Relaxed structures: Ac2SiBr2

In Ac2SiBr2, every Br atom was replaced by Cl or I. Each began in the structure of Ac2SiBr2, and the atoms and the lattice relaxed within its symmetry.

Ac2SiI2 (P-3m1), held on the lattice of Ac2SiBr2, relaxed in rev-vdW-DF2 (VASP):
{"group": "P-3m1", "cell": {"a": 4.598, "c": 9.807}, "sites": [["Ac", "2d", "1/3", "2/3", 0.168], ["I", "2d", "1/3", "2/3", 0.6319], ["Si", "1a", 0, 0, 0]]}
